Relaxed structures: In0.3125Al0.125Ga0.5625N/Al0.3125Ga0.6875N on ZnO(0001)

Each layer is strained to the substrate's lattice, and an alloy is one quasirandom cell.

Bulk In0.3125Al0.125Ga0.5625N, strained in its (0001) plane (In0.3125Al0.125Ga0.5625N), relaxed in r2SCAN+rVV10:
{"group": "Cm", "cell": {"a": 11.182, "b": 6.456, "c": 10.79, "beta": 90.0}, "sites": [["Al", "2a", 0.1657, 0.5, 0.6392], ["Al", "2a", 0.3348, 0.5, 0.8745], ["Ga", "2a", 0.1673, 0, 0.1205], ["Ga", "2a", 0.1684, 0.5, 0.111], ["Ga", "2a", 0.3361, 0, 0.3741], ["Ga", "4b", 0.0816, 0.2497, 0.8771], ["Ga", "4b", 0.4168, 0.2495, 0.6296], ["Ga", "4b", 0.4169, 0.252, 0.1189], ["In", "2a", 0.1643, 0, 0.6238], ["In", "2a", 0.3312, 0.5, 0.3755], ["In", "2a", 0.3344, 0, 0.8762], ["In", "4b", 0.0832, 0.2586, 0.3693], ["N", "2a", 0.1569, 0, 0.9401], ["N", "2a", 0.1664, 0.5, 0.4667], ["N", "2a", 0.1713, 0.5, 0.9304], ["N", "2a", 0.176, 0, 0.4286], ["N", "2a", 0.331, 0.5, 0.6954], ["N", "2a", 0.3322, 0.5, 0.1764], ["N", "2a", 0.3355, 0, 0.1846], ["N", "2a", 0.3417, 0, 0.6829], ["N", "4b", 0.0792, 0.2672, 0.6963], ["N", "4b", 0.0843, 0.2537, 0.1711], ["N", "4b", 0.4126, 0.2361, 0.4485], ["N", "4b", 0.4187, 0.2711, 0.9393]]}

A superlattice of the two layers (13 Al, 28 Ga, 7 In and 48 N atoms), relaxed in r2SCAN:
96
Lattice="6.456 0 0 -3.228 5.5911 0 0 0 31.3793" pbc="T T T"
N 4.989 0.909 0.61
N 1.474 0.909 0.668
N 0.002 3.687 0.721
N 3.23 3.859 0.672
Al -0.005 1.854 1.336
In 3.239 1.855 1.298
Ga -1.606 4.686 1.332
Ga 1.61 4.693 1.321
N -0.003 1.899 3.285
N -1.499 4.708 3.291
N 1.498 4.712 3.283
N 3.23 1.772 3.403
Al 0 3.742 3.899
Ga 1.619 0.937 3.984
Ga 4.837 0.937 3.991
In 3.226 3.753 4.046
N 0.002 3.73 5.771
N 1.704 0.98 5.956
N 4.752 0.979 5.96
N 3.228 3.622 6.168
In 0.001 1.887 6.747
Ga 3.228 1.834 6.756
In -1.562 4.662 6.808
In 1.563 4.662 6.812
N 3.227 1.837 8.826
N -0.001 1.869 8.91
N -1.595 4.645 8.964
N 1.592 4.645 8.966
Ga 1.602 0.926 9.528
Ga 4.853 0.926 9.528
Ga 3.227 3.715 9.515
Ga -0.002 3.704 9.599
N 1.478 0.902 11.483
N 4.976 0.902 11.482
N 3.227 3.826 11.481
N -0.002 3.668 11.557
Ga -1.606 4.669 12.141
Ga 1.603 4.668 12.138
Al -0.001 1.848 12.167
In 3.227 1.839 12.172
N -0.001 1.9 14.115
N -1.484 4.693 14.107
N 1.48 4.693 14.102
N 3.226 1.751 14.282
Ga 1.595 0.914 14.824
Ga 4.859 0.913 14.82
Al -0.001 3.73 14.772
In 3.225 3.762 14.831
N 0.001 3.72 16.729
N 1.565 0.896 16.799
N 4.89 0.893 16.79
N 3.224 3.765 16.959
Ga 3.23 1.835 17.399
Al -0.004 1.862 17.368
Al -1.598 4.652 17.399
Al 1.595 4.656 17.408
N -0.038 1.846 19.271
N -1.595 4.662 19.285
N 1.594 4.704 19.303
N 3.262 1.829 19.352
Ga 1.603 0.931 19.926
Al 4.85 0.93 19.922
Ga 0 3.719 19.93
Ga 3.227 3.733 19.893
N 4.885 0.954 21.828
N 1.575 0.954 21.884
N 0.001 3.684 21.885
N 3.229 3.731 21.853
Al -0.005 1.862 22.474
Ga 3.235 1.863 22.464
Ga -1.613 4.66 22.478
Ga 1.616 4.667 22.467
N -0.002 1.867 24.374
N 3.231 1.867 24.428
N -1.613 4.662 24.434
N 1.614 4.664 24.424
Ga 1.608 0.94 25.042
Ga 4.849 0.938 25.043
Ga 0.003 3.724 25.043
Ga 3.227 3.732 25.052
N 1.579 0.921 27.008
N 4.879 0.918 27.003
N 0.003 3.73 27.014
N 3.226 3.771 27.017
Al -0.002 1.874 27.576
Ga 3.231 1.867 27.606
Al -1.608 4.663 27.57
Al 1.609 4.666 27.581
N -0.037 1.86 29.462
N -1.603 4.663 29.459
N 1.604 4.706 29.477
N 3.263 1.85 29.573
Ga 1.581 0.928 30.104
Al 4.874 0.929 30.103
Ga 0.001 3.727 30.123
Ga 3.227 3.767 30.105

A superlattice of the two layers (10 Al, 29 Ga, 9 In and 48 N atoms), relaxed in r2SCAN:
96
Lattice="6.456 0 0 -3.228 5.5911 0 0 0 31.3793" pbc="T T T"
N 3.231 1.763 0.602
N -0.003 1.901 0.646
N -1.498 4.704 0.657
N 1.497 4.708 0.65
Al 0.001 3.741 1.242
Ga 1.633 0.945 1.284
Ga 4.823 0.944 1.289
In 3.226 3.72 1.339
N 0.003 3.734 3.091
N 1.72 0.998 3.24
N 4.739 0.997 3.243
N 3.23 3.625 3.452
In 0.002 1.884 4.018
Ga 3.229 1.847 4.058
In -1.565 4.676 4.077
In 1.569 4.676 4.081
N 3.229 1.847 6.093
N 0.001 1.878 6.166
N -1.591 4.656 6.218
N 1.594 4.656 6.221
Ga 1.6 0.934 6.776
Ga 4.858 0.935 6.776
Ga 0.001 3.714 6.847
Ga 3.23 3.73 6.757
N 1.477 0.911 8.711
N 4.981 0.911 8.711
N 3.229 3.843 8.703
N 0 3.678 8.798
Al 0.001 1.852 9.39
In 3.229 1.855 9.365
Ga -1.612 4.681 9.364
Ga 1.614 4.681 9.361
N 0.001 1.893 11.318
N -1.5 4.705 11.316
N 1.5 4.705 11.311
N 3.228 1.768 11.45
Al 0.002 3.736 11.914
Ga 1.616 0.933 12.01
Ga 4.842 0.931 12.006
In 3.226 3.753 12.066
N 0.006 3.721 13.779
N 1.702 0.981 13.963
N 4.758 0.976 13.954
N 3.225 3.619 14.174
Ga 3.234 1.827 14.74
In -0.001 1.879 14.751
In -1.562 4.66 14.787
In 1.564 4.664 14.804
N 3.268 1.809 16.773
N -0.037 1.836 16.909
N -1.597 4.648 16.925
N 1.601 4.691 16.95
Ga 3.229 3.69 17.443
Ga 1.626 0.932 17.476
Al 4.835 0.93 17.481
Ga 0.002 3.707 17.529
N 1.582 0.951 19.428
N 4.871 0.954 19.376
N 3.227 3.708 19.393
N 0 3.675 19.46
Al -0.007 1.852 20.01
Ga 3.231 1.853 20.02
Ga -1.618 4.652 20.009
Ga 1.617 4.659 19.999
N -0.004 1.856 21.898
N 1.614 4.657 21.944
N 3.228 1.858 21.962
N -1.617 4.654 21.953
Ga 1.603 0.929 22.555
Ga 4.85 0.927 22.556
Ga 0.001 3.716 22.553
Ga 3.224 3.726 22.566
N 1.574 0.914 24.504
N 4.879 0.91 24.498
N 0.001 3.725 24.515
N 3.223 3.768 24.513
Al -0.005 1.864 25.066
Ga 3.229 1.861 25.076
Al -1.614 4.659 25.062
Al 1.61 4.662 25.072
N -0.04 1.847 26.942
N -1.613 4.663 26.94
N 3.261 1.845 27.017
N 1.609 4.705 26.959
Ga 1.596 0.935 27.569
Al 4.854 0.935 27.567
Ga -0.002 3.723 27.565
Ga 3.225 3.742 27.575
N 1.565 0.96 29.509
N 4.892 0.96 29.455
N 0 3.684 29.51
N 3.228 3.74 29.521
Ga 3.234 1.847 30.064
Al -0.007 1.865 30.114
Ga -1.599 4.677 30.105
Ga 1.599 4.684 30.096
